Relaxed structures: Pmmn Cu3Sn(100) on Cmcm ZrSi(001)

2 cells of Cu3Sn(100) on 3 of ZrSi(001), with [011] along [310]; the film is strained by +4.4% and +3.4% in the plane and −3.2% along its normal. The learned potential PET-MAD placed the film on the substrate, for up to three pairs of terminations. DFT then relaxed up to 6 Å on each side of the interface, with the rest of the substrate held and the rest of the film rigid, and the same atoms of each slab alone.

The interface (36 Cu, 21 Si, 12 Sn and 21 Zr atoms), relaxed in r2SCAN+rVV10:
90
Lattice="5.6443 4.9663 0 -5.6443 4.9663 0 0 0 38.4" pbc="T T F"
Si -3.766 5.591 7.19
Si -0.003 5.591 7.19
Si 3.76 5.591 7.19
Zr -1.883 3.528 7.38
Zr 1.88 3.528 7.38
Zr -0.002 8.494 7.38
Zr -0.001 1.443 9.099
Si -3.763 4.204 9.14
Si 0 4.204 9.14
Si 3.762 4.204 9.14
Zr -1.882 6.409 9.099
Zr 1.881 6.409 9.099
Zr -1.881 3.521 11.004
Zr 1.882 3.521 11.004
Si -3.765 5.745 11.001
Si -0.002 5.745 11.001
Si 3.761 5.745 11.001
Zr 0 8.487 11.004
Zr 0 1.444 12.863
Si -3.763 4.194 12.863
Si 0 4.194 12.863
Si 3.763 4.194 12.863
Zr -1.881 6.411 12.863
Zr 1.881 6.411 12.863
Zr -1.884 3.521 14.717
Zr 1.884 3.521 14.717
Si -3.752 5.734 14.723
Si 3.753 5.734 14.723
Si 0 5.753 14.727
Zr 0 8.497 14.729
Zr 0 1.432 16.562
Si -3.762 4.19 16.616
Si 0 4.211 16.577
Si 3.761 4.19 16.616
Zr -1.877 6.393 16.633
Zr 1.877 6.393 16.633
Zr -1.83 3.517 18.367
Zr 1.829 3.517 18.367
Si -3.861 5.7 18.521
Si 3.861 5.7 18.52
Zr 0 8.52 18.487
Si 0 5.673 18.661
Cu -1.971 6.45 19.637
Cu 1.971 6.45 19.637
Cu -0.001 4.088 20.574
Cu -1.302 1.847 20.654
Cu 1.303 1.849 20.655
Sn -3.26 3.961 20.821
Sn 3.263 3.963 20.82
Cu 0 7.328 20.927
Cu -1.358 3.245 22.742
Cu 1.365 3.247 22.742
Cu -2.832 6.006 22.677
Cu 2.831 6.009 22.676
Sn 0 0.717 22.787
Sn 0 5.637 22.879
Cu -1.308 8.097 22.96
Cu 1.306 8.099 22.96
Cu -1.498 1.721 24.852
Cu 1.499 1.721 24.851
Cu 0.001 3.789 24.87
Sn -2.804 4.186 24.888
Sn 2.806 4.188 24.889
Cu -1.537 6.616 24.901
Cu 1.537 6.616 24.9
Cu 0 8.808 24.937
Sn 0 0.709 26.9
Sn 0 5.675 26.9
Cu -1.366 3.178 26.968
Cu 1.37 3.177 26.966
Cu -2.823 5.97 26.985
Cu 2.822 5.97 26.985
Cu -1.366 8.145 26.968
Cu 1.37 8.143 26.966
Cu -1.34 1.62 28.998
Cu 1.339 1.618 28.999
Cu 0.003 3.984 28.977
Cu -1.34 6.586 28.998
Cu 1.339 6.585 28.999
Cu 0.003 8.95 28.977
Sn -2.82 4.111 29.064
Sn 2.824 4.111 29.064
Cu -1.258 3.143 30.99
Cu 1.263 3.143 30.992
Cu -2.82 6.081 30.956
Cu 2.824 6.081 30.956
Cu -1.258 8.109 30.99
Cu 1.263 8.11 30.992
Sn -0.002 0.684 31.293
Sn -0.002 5.65 31.293

The strained slab of Pmmn Cu3Sn(100) alone (36 Cu and 12 Sn atoms), relaxed in r2SCAN+rVV10:
48
Lattice="5.6443 4.9663 0 -5.6443 4.9663 0 0 0 24" pbc="T T F"
Sn -2.82 4.195 6.587
Sn 2.82 4.195 6.587
Cu -1.558 1.718 6.914
Cu 1.559 1.719 6.914
Cu 0 3.74 6.938
Cu -1.553 6.694 6.916
Cu 1.554 6.694 6.916
Cu 0.001 8.721 6.936
Sn 0.001 0.723 8.855
Cu -1.493 3.232 8.89
Cu 1.494 3.232 8.89
Sn 0.001 5.68 8.852
Cu -2.819 5.86 8.931
Cu 2.82 5.86 8.931
Cu -1.485 8.204 8.891
Cu 1.485 8.203 8.892
Cu 0 3.806 10.918
Cu 1.473 6.673 10.95
Cu 0.001 8.778 10.92
Cu -1.481 1.707 10.952
Cu 1.482 1.706 10.951
Sn -2.821 4.186 11.018
Sn 2.822 4.186 11.018
Cu -1.473 6.674 10.95
Sn 0 0.713 12.979
Cu -1.366 3.183 13.048
Cu 1.369 3.181 13.046
Sn -0.001 5.68 12.979
Cu -1.366 8.149 13.048
Cu 1.369 8.147 13.046
Cu -2.823 5.975 13.064
Cu 2.821 5.975 13.064
Cu -1.34 1.624 15.078
Cu 1.338 1.623 15.079
Cu 0.003 3.988 15.057
Sn -2.821 4.115 15.144
Sn 2.824 4.115 15.144
Cu -1.34 6.59 15.078
Cu 1.338 6.589 15.079
Cu 0.003 8.955 15.057
Cu -2.821 6.086 17.036
Cu 2.824 6.086 17.036
Cu -1.258 3.147 17.07
Cu 1.263 3.148 17.072
Cu -1.258 8.113 17.07
Cu 1.263 8.114 17.072
Sn -0.002 0.688 17.372
Sn -0.002 5.654 17.372
